Relaxed point defects in CaSO4 (P6222)

Each is one defect in a periodic cell, named by the atoms that it adds and removes. Nearby atoms may have rearranged, and its site needn't be the most stable one. Unless it was free, the lattice is the bulk crystal's, which may come from another functional.

One O vacancy (Ca18O71S18, charge +2), loosely relaxed in r2SCAN:
107
Lattice="10.4807 6.051 0 0 12.1021 0 0 0 12.56" pbc="T T T"
Ca 0.015 6.033 0.005
Ca 6.963 6.044 0.047
O 5.297 13.706 0.005
O 1.971 10.239 0.105
O 1.504 7.925 0.219
O 8.383 7.919 0.193
O 9.063 10.176 0.172
O 5.162 3.897 0.691
S 1.752 9.118 1.038
S 8.688 9.068 1.064
S 5.39 14.64 1.101
O 2.916 8.918 1.929
O 0.63 9.423 1.946
O 7.549 9.449 1.907
O 4.359 11.807 1.933
O 9.784 8.707 1.99
O 6.487 14.439 2.014
Ca 1.569 3.03 2.121
Ca 5.258 9.059 2.087
O 4.085 14.322 2.092
Ca 8.802 15.149 2.132
O 0.764 5.195 2.262
O 7.726 5.163 2.284
O 6.124 6.889 2.28
O 9.622 12.95 2.287
O 2.349 12.849 2.819
S 3.783 12.802 2.797
S 6.944 6.045 3.171
S 10.422 12.081 3.16
O 0.83 6.808 4.05
O 7.826 6.842 4.033
O 9.562 11.28 4.039
O 6.067 5.27 4.071
O 4.417 12.895 4.091
Ca 1.712 8.929 4.174
Ca 8.725 9.065 4.236
O 2.921 3.365 4.295
O 4.065 8.986 4.343
O 6.381 9.399 4.322
O 0.629 2.785 4.356
Ca 5.32 3.12 4.398
O 7.622 14.866 4.384
O 9.899 15.476 4.379
S 1.795 3.06 5.216
S 5.242 9.167 5.228
S 8.762 15.172 5.273
O 2.099 1.891 6.056
O 1.547 4.188 6.128
O 5.456 7.983 6.08
O 5.049 10.314 6.127
O 9.043 14.025 6.151
O 8.469 16.317 6.15
Ca 0.007 6.053 6.316
Ca 6.984 6.093 6.342
O 2.071 10.256 6.318
Ca 3.55 12.131 6.346
O 1.465 7.972 6.398
O 5.544 4.197 6.521
O 8.438 7.935 6.468
O 9.063 10.206 6.494
O 4.98 14.011 6.454
S 1.767 9.138 7.253
S 8.751 9.063 7.368
S 5.26 15.132 7.376
O 2.901 8.837 8.14
O 0.633 9.484 8.127
O 9.885 8.718 8.248
O 6.39 14.793 8.247
O 4.116 3.313 8.254
O 7.62 9.376 8.259
Ca 1.74 3.035 8.392
Ca 5.26 9.058 8.385
O 2.628 12.914 8.448
Ca 8.772 15.142 8.397
O 0.872 5.226 8.547
O 4.343 11.286 8.469
O 7.763 5.186 8.604
O 6.082 6.834 8.616
O 9.667 12.927 8.563
S 3.462 12.086 9.328
S 0.019 6.034 9.44
S 6.932 6.009 9.497
O 2.61 11.242 10.184
O 4.279 12.909 10.241
O 0.856 6.854 10.34
O 9.667 11.239 10.311
O 6.095 5.178 10.401
O 7.78 6.829 10.379
Ca 1.713 9.044 10.42
Ca 5.265 15.068 10.4
Ca 8.75 9.028 10.496
O 4.078 8.753 10.623
O 7.603 14.725 10.623
O 0.674 2.613 10.717
O 2.931 3.319 10.697
O 6.364 9.342 10.666
O 9.84 15.485 10.675
S 5.213 9.023 11.523
S 8.704 15.089 11.531
S 1.808 2.973 11.582
Ca 3.463 11.972 12.268
O 5.468 7.869 12.403
O 4.927 10.16 12.43
O 9.052 13.967 12.417
O 8.302 16.196 12.429
O 2.162 1.842 12.485
O 1.485 4.102 12.477

One O vacancy (Ca18O71S18, charge +1, atomic moments summing to 0.7 μB), loosely relaxed in r2SCAN:
107
Lattice="10.4807 6.051 0 0 12.1021 0 0 0 12.56" pbc="T T T"
Ca 0.007 6.019 0.004
Ca 6.988 6.015 0.01
O 1.996 10.206 0.147
O 5.521 4.106 0.224
O 1.474 7.908 0.189
O 8.415 7.914 0.185
O 9.027 10.19 0.173
O 4.937 13.915 0.208
S 1.74 9.07 1.049
S 8.714 9.058 1.063
S 5.223 15.06 1.093
O 2.891 8.802 1.939
O 0.609 9.374 1.949
O 7.577 9.399 1.937
O 4.07 3.249 1.978
O 9.836 8.731 1.963
O 6.345 14.733 1.993
Ca 1.683 3.015 2.134
Ca 5.254 9.036 2.083
O 4.357 11.333 2.147
Ca 8.722 15.111 2.102
O 0.79 5.187 2.259
O 7.793 5.191 2.275
O 6.136 6.865 2.27
O 9.625 12.921 2.283
O 2.48 12.811 2.612
S 3.908 12.544 2.848
S 6.98 6.044 3.157
S 10.438 12.06 3.154
O 7.842 6.863 4.024
O 9.582 11.25 4.03
O 6.129 5.249 4.066
O 0.83 6.795 4.053
Ca 1.699 8.924 4.161
Ca 8.723 9.056 4.215
O 4.343 12.649 4.244
Ca 5.269 3.102 4.283
O 6.363 9.403 4.34
O 0.613 2.705 4.377
O 2.904 3.264 4.388
O 4.053 8.95 4.36
O 7.594 14.8 4.372
O 9.87 15.418 4.359
S 5.228 9.138 5.241
S 1.754 2.973 5.27
S 8.735 15.114 5.254
O 2.018 1.81 6.136
O 5.46 7.944 6.075
O 9.024 13.973 6.14
O 8.447 16.263 6.128
O 1.491 4.115 6.164
O 5.021 10.263 6.17
Ca 0.015 6.027 6.311
Ca 6.993 6.069 6.303
O 2.056 10.253 6.312
O 1.46 7.966 6.4
Ca 3.556 12.118 6.444
O 5.526 4.207 6.5
O 8.427 7.943 6.459
O 9.043 10.217 6.477
O 4.946 14.027 6.463
S 1.75 9.139 7.249
S 5.237 3.055 7.373
S 8.738 9.074 7.354
O 2.885 8.85 8.142
O 0.615 9.485 8.118
O 9.868 8.734 8.237
O 7.606 9.395 8.241
O 6.37 14.82 8.247
O 4.1 3.349 8.259
Ca 1.736 3.013 8.42
Ca 5.258 9.045 8.377
Ca 8.744 15.126 8.383
O 0.867 5.215 8.545
O 7.831 5.212 8.548
O 6.147 6.859 8.545
O 4.384 11.278 8.561
O 2.688 12.919 8.56
O 9.677 12.928 8.553
S 0.026 6.037 9.435
S 6.988 6.033 9.434
S 3.524 12.086 9.439
O 6.141 5.209 10.318
O 0.874 6.851 10.326
O 7.827 6.853 10.325
O 2.666 11.246 10.294
O 9.662 11.258 10.311
O 4.353 12.899 10.343
Ca 1.741 9.05 10.435
Ca 8.733 9.052 10.491
Ca 5.251 15.121 10.505
O 4.089 8.707 10.61
O 6.36 9.342 10.635
O 7.605 14.782 10.646
O 9.875 15.423 10.625
O 0.612 2.633 10.688
O 2.883 3.267 10.691
S 5.22 9.014 11.506
S 8.746 15.102 11.522
S 1.744 2.958 11.573
O 5.503 7.873 12.393
O 4.917 10.156 12.394
Ca 3.47 12.02 12.423
O 9.05 13.962 12.405
O 8.455 16.243 12.411
O 2.038 1.819 12.473
O 1.449 4.105 12.451

One Ca vacancy (Ca17O72S18, charge -2), loosely relaxed in r2SCAN:
107
Lattice="10.4807 6.051 0 0 12.1021 0 0 0 12.56" pbc="T T T"
Ca 7.013 6.05 -0.001
Ca 10.46 12.101 -0.001
O 1.984 10.099 0.113
O 5.009 14.105 0.111
O 8.447 7.936 0.166
O 9.025 10.217 0.167
O 5.526 4.305 0.258
O 1.463 7.797 0.257
S 5.254 3.082 1.046
S 1.738 9.019 1.046
S 8.736 9.076 1.054
O 9.869 8.759 1.939
O 0.597 9.34 1.944
O 7.602 9.394 1.939
O 6.394 14.868 1.946
O 4.115 3.348 1.958
O 2.873 8.75 1.962
Ca 1.789 2.957 2.052
Ca 5.2 9.14 2.055
Ca 8.735 15.126 2.082
O 0.807 5.195 2.271
O 7.871 5.249 2.259
O 6.184 6.902 2.27
O 9.608 12.904 2.259
O 4.354 11.255 2.401
O 2.632 12.946 2.404
S 7.015 6.062 3.144
S 10.46 12.089 3.144
S 3.495 12.101 3.207
O 6.171 5.228 4.018
O 0.825 6.87 4.018
O 7.865 6.868 4.046
O 9.609 11.284 4.045
O 2.647 11.278 4.124
O 4.343 12.923 4.126
Ca 1.764 9.102 4.156
Ca 8.736 9.077 4.178
Ca 5.221 15.099 4.152
O 0.609 2.746 4.351
O 2.879 3.395 4.351
O 4.112 8.711 4.352
O 6.383 9.358 4.352
O 7.6 14.808 4.353
O 9.87 15.442 4.352
S 1.747 3.062 5.231
S 5.244 9.042 5.232
S 8.735 15.126 5.234
O 2.039 1.92 6.11
O 1.453 4.203 6.122
O 5.539 7.902 6.122
O 4.954 10.182 6.112
O 9.021 13.983 6.121
O 8.45 16.269 6.12
Ca 6.995 6.051 6.279
Ca 3.495 12.101 6.279
Ca 10.476 12.102 6.279
O 5.54 4.201 6.437
O 1.454 7.899 6.435
O 8.45 7.934 6.437
O 2.038 10.183 6.448
O 9.021 10.221 6.437
O 4.954 14.019 6.446
S 5.245 3.059 7.325
S 1.747 9.04 7.326
S 8.736 9.077 7.323
O 4.113 3.389 8.206
O 2.878 8.708 8.207
O 9.87 8.762 8.206
O 0.608 9.355 8.207
O 7.601 9.394 8.205
O 6.383 14.844 8.206
Ca 1.765 3.001 8.403
Ca 5.221 9.105 8.406
O 4.34 11.279 8.433
O 2.647 12.927 8.434
Ca 8.736 15.126 8.38
O 0.825 5.232 8.54
O 7.864 5.234 8.513
O 6.171 6.873 8.54
O 9.612 12.92 8.514
S 7.016 6.039 9.415
S 3.493 12.103 9.352
S 10.461 12.115 9.416
O 2.631 11.258 10.155
O 4.353 12.947 10.158
O 6.185 5.198 10.288
O 0.81 6.905 10.29
O 7.871 6.852 10.3
O 9.607 11.299 10.299
Ca 1.789 9.144 10.507
Ca 8.738 9.077 10.477
Ca 5.2 15.061 10.505
O 0.6 2.764 10.611
O 2.874 3.354 10.6
O 4.116 8.755 10.6
O 6.396 9.333 10.612
O 7.603 14.81 10.619
O 9.868 15.444 10.62
S 1.738 3.083 11.514
S 5.255 9.017 11.512
S 8.736 15.127 11.505
O 1.464 4.305 12.303
O 5.525 7.793 12.299
O 1.985 2.002 12.446
O 5.013 10.095 12.448
O 9.025 13.985 12.391
O 8.448 16.268 12.393

One Ca vacancy (Ca17O72S18, charge -1, atomic moments summing to 0.9 μB), relaxed in r2SCAN:
107
Lattice="10.4807 6.051 0 0 12.1021 0 0 0 12.56" pbc="T T T"
Ca 7.02 6.05 -0.001
Ca 10.453 12.102 -0.001
O 1.991 10.109 0.101
O 5.001 14.096 0.102
O 8.436 7.939 0.166
O 9.032 10.214 0.167
O 5.514 4.295 0.256
O 1.475 7.809 0.255
S 5.248 3.071 1.043
S 1.741 9.032 1.042
S 8.735 9.077 1.055
O 2.885 8.775 1.95
O 9.867 8.753 1.939
O 0.605 9.353 1.938
O 7.603 9.401 1.939
O 6.386 14.855 1.94
O 4.104 3.326 1.95
Ca 1.764 2.987 2.066
Ca 5.222 9.112 2.068
Ca 8.735 15.127 2.083
O 0.812 5.2 2.262
O 7.861 5.243 2.259
O 6.18 6.9 2.263
O 9.615 12.911 2.259
O 4.352 11.25 2.383
O 2.641 12.956 2.387
S 7.01 6.062 3.141
S 10.464 12.09 3.141
S 3.497 12.101 3.189
O 6.161 5.233 4.017
O 0.833 6.866 4.017
O 7.855 6.871 4.042
O 9.617 11.282 4.041
O 2.645 11.282 4.098
O 4.351 12.919 4.098
Ca 1.753 9.077 4.169
Ca 8.736 9.077 4.186
Ca 5.238 15.124 4.168
O 7.601 14.809 4.347
O 9.871 15.443 4.346
O 0.614 2.734 4.351
O 2.887 3.371 4.353
O 4.105 8.733 4.353
O 6.378 9.369 4.35
S 1.752 3.047 5.234
S 5.241 9.055 5.233
S 8.736 15.126 5.23
O 2.041 1.904 6.115
O 1.46 4.188 6.122
O 5.533 7.913 6.121
O 4.954 10.196 6.117
O 9.025 13.984 6.116
O 8.446 16.268 6.116
Ca 6.993 6.05 6.279
Ca 3.498 12.101 6.279
Ca 10.479 12.101 6.279
O 5.533 4.187 6.437
O 1.459 7.913 6.436
O 8.446 7.934 6.443
O 2.04 10.198 6.443
O 9.024 10.22 6.443
O 4.953 14.005 6.44
S 5.241 3.044 7.323
S 1.751 9.055 7.324
S 8.736 9.077 7.327
O 4.105 3.365 8.205
O 2.886 8.732 8.205
O 9.87 8.762 8.212
O 0.614 9.367 8.208
O 7.602 9.394 8.212
O 6.377 14.833 8.207
Ca 1.752 3.025 8.389
Ca 5.238 9.079 8.391
Ca 8.735 15.126 8.373
O 0.832 5.235 8.542
O 7.854 5.23 8.517
O 6.161 6.868 8.542
O 4.35 11.283 8.459
O 2.645 12.921 8.462
O 9.618 12.922 8.518
S 7.01 6.039 9.418
S 3.498 12.101 9.368
S 10.464 12.113 9.419
O 2.64 11.249 10.171
O 4.35 12.953 10.175
O 6.179 5.201 10.296
O 0.813 6.9 10.298
O 7.862 6.857 10.3
O 9.613 11.293 10.3
Ca 1.763 9.114 10.492
Ca 8.735 9.076 10.476
Ca 5.222 15.09 10.492
O 0.606 2.751 10.62
O 2.885 3.33 10.608
O 4.103 8.778 10.609
O 6.386 9.346 10.62
O 7.603 14.804 10.62
O 9.867 15.451 10.619
S 1.742 3.071 11.517
S 5.248 9.029 11.517
S 8.736 15.127 11.504
O 1.475 4.294 12.304
O 5.512 7.802 12.3
O 9.034 13.988 12.391
O 8.439 16.264 12.393
O 1.992 1.993 12.456
O 5.005 10.106 12.459

One interstitial O atom (Ca18O73S18, charge -2), loosely relaxed in r2SCAN:
109
Lattice="10.4807 6.051 0 0 12.1021 0 0 0 12.56" pbc="T T T"
O 10.452 6.041 -0.001
O 8.265 8.309 0.142
O 2.223 9.849 0.146
O 5.464 4.185 0.157
O 5.02 13.965 0.158
O 1.536 7.642 0.274
O 8.952 10.515 0.286
S 5.241 15.126 1.014
S 1.834 8.81 1.102
S 8.656 9.341 1.105
O 4.099 3.283 1.945
O 9.808 8.909 1.918
O 0.683 9.242 1.918
O 6.386 14.868 1.943
O 2.923 8.52 2.047
Ca 5.243 9.077 2.002
O 7.564 9.63 2.048
Ca 1.772 3.055 2.089
Ca 8.715 15.099 2.082
O 0.848 5.227 2.293
O 7.957 5.254 2.303
O 6.304 6.982 2.349
O 4.173 11.165 2.349
O 2.514 12.889 2.301
O 9.638 12.926 2.293
S 0.002 6.05 3.168
S 7.087 6.077 3.168
S 3.388 12.071 3.167
O 6.212 5.224 4.004
O 4.261 12.927 4
O 7.944 6.831 4.125
O 0.849 6.867 4.059
O 2.533 11.318 4.126
O 9.636 11.283 4.057
Ca 5.242 15.123 4.09
Ca 1.768 9.069 4.201
Ca 8.719 9.078 4.198
O 0.607 2.737 4.332
O 2.875 3.386 4.328
O 7.612 14.765 4.323
O 9.88 15.413 4.331
O 4.102 8.77 4.412
O 6.387 9.387 4.416
S 1.747 3.05 5.211
S 8.739 15.1 5.209
S 5.244 9.077 5.286
O 2.042 1.906 6.086
O 1.457 4.187 6.106
O 9.028 13.962 6.102
O 8.443 16.243 6.085
O 5.524 7.93 6.172
O 4.962 10.222 6.175
Ca 0.002 6.048 6.275
Ca 7.001 6.049 6.274
Ca 3.479 12.098 6.275
O 5.522 4.167 6.378
O 1.457 7.909 6.448
O 9.028 10.237 6.447
O 4.962 13.975 6.377
O 8.446 7.955 6.464
O 2.042 10.19 6.467
S 1.747 9.046 7.341
S 8.738 9.099 7.339
S 5.243 15.122 7.264
O 4.101 3.326 8.136
O 6.385 14.814 8.136
O 2.874 8.711 8.227
O 9.878 8.789 8.22
O 0.606 9.359 8.219
O 7.61 9.432 8.224
Ca 1.765 3.027 8.35
O 7.947 5.267 8.425
O 2.531 12.88 8.427
Ca 8.718 15.121 8.351
O 0.848 5.231 8.496
O 6.212 6.869 8.547
Ca 5.242 9.072 8.46
O 9.635 12.916 8.493
O 4.256 11.267 8.552
S 0.001 6.048 9.384
S 7.09 6.019 9.383
S 3.387 12.127 9.386
O 6.306 5.11 10.198
O 4.176 13.03 10.201
O 7.957 6.842 10.251
O 0.844 6.874 10.259
O 2.513 11.31 10.255
O 9.636 11.275 10.259
O 2.92 3.569 10.502
Ca 1.772 9.043 10.465
Ca 8.714 9.102 10.465
O 7.564 14.561 10.502
Ca 5.242 15.118 10.549
O 0.682 2.856 10.635
O 4.101 8.812 10.608
O 6.385 9.332 10.606
O 9.802 15.297 10.632
S 8.653 14.86 11.446
S 1.833 3.286 11.453
S 5.244 9.071 11.539
O 1.535 4.462 12.268
O 8.957 13.693 12.273
O 2.217 2.249 12.412
O 5.471 7.908 12.392
O 5.021 10.233 12.395
O 8.254 15.895 12.402
Ca 0.004 6.049 12.556
Ca 8.38 6.049 12.557
Ca 2.037 12.104 12.558

One interstitial O atom (Ca18O73S18, charge -1, atomic moments summing to 0.8 μB), loosely relaxed in r2SCAN:
109
Lattice="10.4807 6.051 0 0 12.1021 0 0 0 12.56" pbc="T T T"
O 5.059 14.236 0.041
O 8.383 8.165 0.118
O 2.148 9.935 0.112
O 5.629 4.421 0.331
O 1.556 7.683 0.26
O 9.026 10.398 0.257
S 5.309 3.175 1.028
S 1.829 8.863 1.077
S 8.754 9.212 1.075
O 4.137 3.391 1.925
O 9.924 8.801 1.873
O 0.679 9.282 1.902
O 2.938 8.614 2.003
O 7.669 9.481 2.035
O 6.4 14.86 1.954
Ca 1.841 3.098 2.116
Ca 5.286 9.102 2.122
Ca 8.734 15.102 2.089
O 2.465 12.812 2.191
O 0.848 5.224 2.274
O 7.92 5.211 2.332
O 6.3 6.935 2.27
O 9.64 12.92 2.274
O 4.244 11.204 2.367
S 3.36 12.07 3.12
S 0.003 6.047 3.154
S 7.063 6.063 3.168
O 6.158 5.263 4.019
O 0.849 6.866 4.041
O 9.64 11.274 4.039
O 4.135 13.011 3.956
O 7.904 6.851 4.099
O 2.516 11.293 4.068
Ca 5.257 15.12 4.112
Ca 1.773 9.054 4.209
Ca 8.765 9.06 4.208
O 0.654 2.743 4.327
O 2.907 3.438 4.345
O 7.62 14.794 4.334
O 9.891 15.428 4.327
O 4.132 8.792 4.402
O 6.412 9.409 4.402
S 1.777 3.082 5.22
S 8.754 15.123 5.213
S 5.269 9.112 5.283
O 2.08 1.94 6.097
O 1.46 4.209 6.114
O 9.044 13.99 6.112
O 8.468 16.274 6.084
O 5.554 7.973 6.174
O 4.981 10.267 6.153
Ca 6.984 6.049 6.275
Ca 3.443 12.098 6.275
Ca 10.463 12.098 6.275
O 5.554 4.124 6.377
O 1.459 7.887 6.437
O 9.044 10.208 6.439
O 4.981 13.929 6.399
O 8.47 7.921 6.467
O 2.079 10.158 6.454
S 1.776 9.015 7.329
S 8.755 9.073 7.337
S 5.269 15.086 7.266
O 4.133 3.305 8.148
O 6.411 14.789 8.149
O 2.905 8.66 8.206
O 9.891 8.77 8.225
O 0.654 9.352 8.223
O 7.621 9.401 8.216
Ca 1.773 3.043 8.342
Ca 8.764 15.139 8.343
Ca 5.257 9.078 8.439
O 0.848 5.231 8.512
O 7.903 5.246 8.452
O 6.157 6.832 8.533
O 2.518 12.906 8.482
O 9.64 12.925 8.512
O 4.135 11.187 8.594
S 7.063 6.033 9.385
S 0.003 6.05 9.399
S 3.361 12.128 9.431
O 7.918 6.887 10.221
O 4.245 12.993 10.185
O 6.3 5.159 10.281
O 0.847 6.872 10.279
O 9.639 11.279 10.278
Ca 1.841 9 10.436
O 2.465 11.387 10.36
Ca 5.285 15.095 10.43
O 2.939 3.484 10.547
Ca 8.734 9.097 10.463
O 7.668 14.717 10.517
O 0.68 2.818 10.649
O 4.137 8.708 10.626
O 6.4 9.34 10.596
O 9.923 15.397 10.679
S 1.83 3.236 11.475
S 5.31 8.923 11.523
S 8.753 14.986 11.477
O 5.629 7.675 12.218
O 1.558 4.417 12.289
O 9.025 13.8 12.295
O 2.149 2.164 12.44
O 8.381 16.034 12.433
O 5.06 9.964 12.511
Ca 0.002 6.049 12.556
Ca 7.41 6.048 12.556
O 9.834 6.049 12.555
Ca 1.599 12.101 12.556

One interstitial Ca atom (Ca19O72S18, charge +2), loosely relaxed in r2SCAN:
109
Lattice="10.4807 6.051 0 0 12.1021 0 0 0 12.56" pbc="T T T"
Ca 0.001 6.048 0.008
O 1.322 8.226 0.14
O 9.161 9.919 0.141
O 5.542 4.157 0.161
O 8.634 7.591 0.198
O 1.845 10.553 0.197
O 4.939 13.989 0.159
S 8.896 8.798 1.041
S 1.589 9.346 1.041
Ca 0 12.098 1.023
S 5.241 15.123 1.046
O 4.11 3.339 1.931
O 10.072 8.414 1.88
O 2.692 9.019 1.942
O 7.793 9.128 1.941
O 0.413 9.727 1.881
O 6.372 14.806 1.93
Ca 5.239 9.072 2.079
Ca 1.831 3.114 2.199
O 0.802 5.196 2.22
O 8.143 5.313 2.247
O 6.27 6.787 2.192
O 4.21 11.362 2.192
O 2.336 12.833 2.248
O 9.674 12.948 2.22
Ca 8.65 15.031 2.199
S 7.153 6.04 3.104
S 3.326 12.107 3.106
S 10.479 12.098 3.125
O 6.366 5.118 3.933
O 4.113 13.028 3.935
O 0.871 6.845 3.994
O 7.891 6.914 4.027
O 2.59 11.23 4.027
O 9.607 11.302 3.996
O 4.112 8.733 4.248
O 6.37 9.412 4.248
Ca 5.24 15.123 4.222
Ca 1.748 9.043 4.265
Ca 8.734 9.103 4.266
O 0.629 2.78 4.365
O 2.892 3.442 4.399
O 7.588 14.705 4.399
O 9.854 15.369 4.364
S 5.24 9.072 5.144
S 1.757 3.081 5.272
S 8.725 15.066 5.27
O 5.554 7.936 6.022
O 4.928 10.209 6.022
O 2.049 1.914 6.119
O 8.433 16.231 6.12
O 1.447 4.194 6.184
O 9.035 13.954 6.182
Ca -0.001 6.047 6.342
Ca 6.999 6.036 6.26
Ca 3.481 12.109 6.26
O 5.533 4.164 6.437
O 1.468 7.909 6.436
O 8.431 7.95 6.436
O 2.051 10.195 6.436
O 9.013 10.236 6.438
O 4.947 13.981 6.439
S 1.758 9.054 7.319
S 8.723 9.09 7.32
S 5.24 15.124 7.326
O 4.106 3.34 8.215
O 2.895 8.733 8.202
O 9.856 8.774 8.205
O 0.625 9.371 8.204
O 7.587 9.411 8.204
O 6.376 14.806 8.215
Ca 5.241 9.072 8.301
Ca 1.75 3.003 8.384
Ca 8.731 15.144 8.385
O 7.79 5.233 8.53
O 6.12 6.893 8.463
O 4.359 11.252 8.462
O 2.687 12.913 8.53
O 0.825 5.208 8.62
O 9.653 12.94 8.622
S 6.926 6.07 9.378
S 3.552 12.076 9.376
S -0.001 6.048 9.499
O 6.044 5.268 10.25
O 4.434 12.876 10.249
O 7.752 6.897 10.284
O 2.727 11.249 10.282
O 0.859 6.853 10.397
Ca 1.777 9.054 10.374
Ca 8.704 9.091 10.376
O 9.621 11.293 10.396
Ca 5.241 15.124 10.43
O 0.538 2.679 10.609
O 4.116 8.712 10.648
O 6.366 9.434 10.649
O 9.944 15.472 10.611
O 2.859 3.079 10.714
O 7.623 15.073 10.715
S 1.663 2.861 11.536
S 5.24 9.072 11.518
S 8.819 15.288 11.539
O 1.785 1.631 12.383
O 5.577 7.951 12.423
O 4.903 10.193 12.423
O 8.7 16.517 12.387
O 1.468 3.994 12.458
Ca 6.863 6.023 12.452
Ca 3.615 12.122 12.452
O 9.016 14.153 12.457

One interstitial Ca atom (Ca19O72S18, charge +1, atomic moments summing to 0.3 μB), loosely relaxed in r2SCAN:
109
Lattice="10.4807 6.051 0 0 12.1021 0 0 0 12.56" pbc="T T T"
Ca 0.001 6.047 0.007
O 1.378 8.127 0.136
O 9.103 10.02 0.137
O 5.534 4.158 0.158
O 8.557 7.699 0.197
O 1.92 10.45 0.198
O 4.947 13.987 0.157
S 8.838 8.895 1.041
S 1.643 9.251 1.04
S 5.24 15.124 1.044
Ca 10.48 18.15 1.005
O 4.111 3.344 1.929
O 10.016 8.54 1.879
O 2.753 8.925 1.942
O 7.729 9.223 1.944
O 0.466 9.604 1.88
O 6.371 14.802 1.929
Ca 5.241 9.072 2.078
Ca 1.819 3.092 2.17
O 0.814 5.205 2.245
O 7.946 5.279 2.21
O 6.157 6.828 2.21
O 4.325 11.317 2.21
O 2.536 12.868 2.211
O 9.664 12.94 2.245
Ca 8.662 15.055 2.171
S 0 6.048 3.145
S 7.034 6.045 3.101
S 3.448 12.1 3.102
O 6.231 5.157 3.956
O 0.866 6.854 4.017
O 7.815 6.897 4.01
O 2.666 11.249 4.01
O 9.614 11.293 4.018
O 4.251 12.988 3.956
Ca 1.729 9.089 4.228
Ca 8.752 9.058 4.229
Ca 5.24 15.123 4.21
O 4.11 8.738 4.282
O 6.372 9.407 4.284
O 0.634 2.786 4.364
O 2.905 3.412 4.387
O 7.576 14.734 4.387
O 9.848 15.361 4.364
S 5.24 9.072 5.174
S 1.766 3.073 5.264
S 8.715 15.073 5.263
O 2.051 1.91 6.12
O 5.549 7.934 6.055
O 4.931 10.21 6.056
O 8.431 16.235 6.121
O 1.476 4.193 6.175
O 9.006 13.953 6.174
Ca 0 6.047 6.321
Ca 6.994 6.036 6.253
Ca 3.488 12.109 6.253
O 5.532 4.164 6.438
O 1.448 7.938 6.436
O 8.448 7.926 6.43
O 2.032 10.221 6.43
O 9.033 10.208 6.438
O 4.949 13.982 6.438
S 1.742 9.082 7.318
S 8.739 9.064 7.319
S 5.24 15.124 7.325
O 4.106 3.34 8.212
O 9.868 8.746 8.21
O 2.88 8.765 8.2
O 0.612 9.399 8.209
O 7.601 9.38 8.202
O 6.374 14.806 8.212
Ca 5.241 9.073 8.319
Ca 1.752 3.008 8.394
Ca 8.728 15.138 8.394
O 7.792 5.228 8.528
O 6.104 6.87 8.471
O 4.376 11.276 8.471
O 2.686 12.917 8.529
O 0.828 5.209 8.587
O 9.652 12.936 8.588
S 6.927 6.057 9.384
S 3.552 12.088 9.384
S 0 6.047 9.47
O 6.063 5.242 10.262
O 7.742 6.894 10.283
O 2.737 11.251 10.283
O 4.415 12.902 10.262
O 0.857 6.857 10.362
Ca 8.736 9.05 10.411
Ca 1.746 9.094 10.41
O 9.623 11.288 10.361
Ca 5.24 15.123 10.439
O 0.593 2.734 10.634
O 4.111 8.724 10.623
O 6.371 9.423 10.624
O 9.89 15.414 10.634
O 2.894 3.218 10.697
O 7.588 14.929 10.698
S 1.72 2.972 11.547
S 5.241 9.073 11.497
S 8.763 15.175 11.547
O 1.918 1.791 12.433
O 1.487 4.122 12.442
O 5.564 7.947 12.397
O 4.918 10.199 12.397
O 8.995 14.025 12.441
O 8.566 16.355 12.435
Ca 6.887 6.022 12.479
Ca 3.593 12.124 12.48

One interstitial S atom (Ca18O72S19, charge +4), loosely relaxed in r2SCAN:
109
Lattice="10.4807 6.051 0 0 12.1021 0 0 0 12.56" pbc="T T T"
O 8.987 14.416 0.018
O 5.543 4.069 0.084
O 1.411 8.046 0.162
O 1.943 10.341 0.154
O 5.03 13.887 0.203
O 8.485 7.015 0.537
S 9.224 5.654 0.935
S 1.607 9.22 1.039
S 5.317 15.053 1.032
S 8.89 8.612 1.166
O 0.377 9.538 1.806
O 7.743 8.984 1.941
O 6.51 14.847 1.87
O 4.226 3.296 1.954
O 6.296 6.561 2.047
O 10.037 8.298 1.966
O 2.68 8.929 2.003
Ca 1.907 3.017 2.119
Ca 5.101 9.244 2.085
O 9.711 12.753 2.095
O 8.469 5.22 2.247
O 4.284 11.33 2.247
O 0.909 5.098 2.274
O 2.564 12.922 2.279
Ca 8.719 14.734 2.408
S 0.062 5.97 3.096
S 7.092 6.026 3.11
S 3.416 12.101 3.156
O 6.527 4.948 3.842
O 0.852 6.88 3.924
O 7.843 6.931 3.918
O 2.592 11.256 4.028
O 9.648 11.28 3.993
O 4.258 12.916 4.05
O 4.126 8.731 4.239
O 6.381 9.403 4.215
O 0.636 2.776 4.341
Ca 1.761 9.078 4.279
Ca 8.775 9.163 4.304
Ca 5.215 14.991 4.257
O 2.914 3.389 4.35
O 9.84 15.343 4.401
O 7.588 14.638 4.483
S 5.264 9.05 5.13
S 1.774 3.07 5.235
S 8.727 15.053 5.328
O 5.597 7.884 5.958
O 4.957 10.164 6.038
O 2.057 1.923 6.108
O 1.488 4.212 6.128
O 8.428 16.251 6.128
Ca 0.039 6.044 6.31
O 8.456 7.94 6.35
Ca 3.471 12.106 6.294
O 9.065 13.976 6.265
O 5.567 4.163 6.398
Ca 7.007 6.043 6.356
O 9.03 10.233 6.396
O 1.466 7.91 6.47
O 2.033 10.194 6.49
O 4.994 13.976 6.468
S 5.27 3.042 7.32
S 8.746 9.071 7.253
S 1.763 9.043 7.368
O 9.881 8.741 8.127
O 7.606 9.37 8.136
O 4.13 3.373 8.188
O 2.915 8.722 8.233
O 6.407 14.869 8.229
Ca 1.77 3.071 8.34
Ca 5.24 9.157 8.278
O 0.639 9.336 8.282
Ca 8.754 15.22 8.306
O 6.118 6.933 8.411
O 4.315 11.3 8.498
O 2.638 12.959 8.527
O 0.629 5.303 8.579
O 7.85 5.327 8.566
O 9.434 13.036 8.806
S 6.884 6.108 9.349
S 3.476 12.118 9.395
S 10.363 12.181 9.542
O 5.951 5.238 10.104
Ca 8.769 9.126 10.207
O 2.64 11.285 10.279
O 4.327 12.925 10.292
O 0.811 6.936 10.373
O 7.577 6.938 10.364
Ca 1.921 9.07 10.444
Ca 5.171 15.068 10.384
O 9.623 11.332 10.517
O 0.617 2.727 10.561
O 2.886 3.365 10.635
O 4.278 8.841 10.627
O 6.512 9.625 10.679
O 7.7 15.271 10.718
O 10.046 15.774 10.829
S 1.729 3.025 11.478
S 5.353 9.326 11.51
S 8.873 15.37 11.524
Ca 6.213 6.133 12.195
O 4.962 10.457 12.348
O 1.988 1.88 12.368
O 1.432 4.152 12.39
O 8.438 16.915 12.437
O 5.659 8.247 12.509
O 9.086 9.343 12.526
Ca 3.426 12.166 12.533
Ca 0.231 6.069 12.555
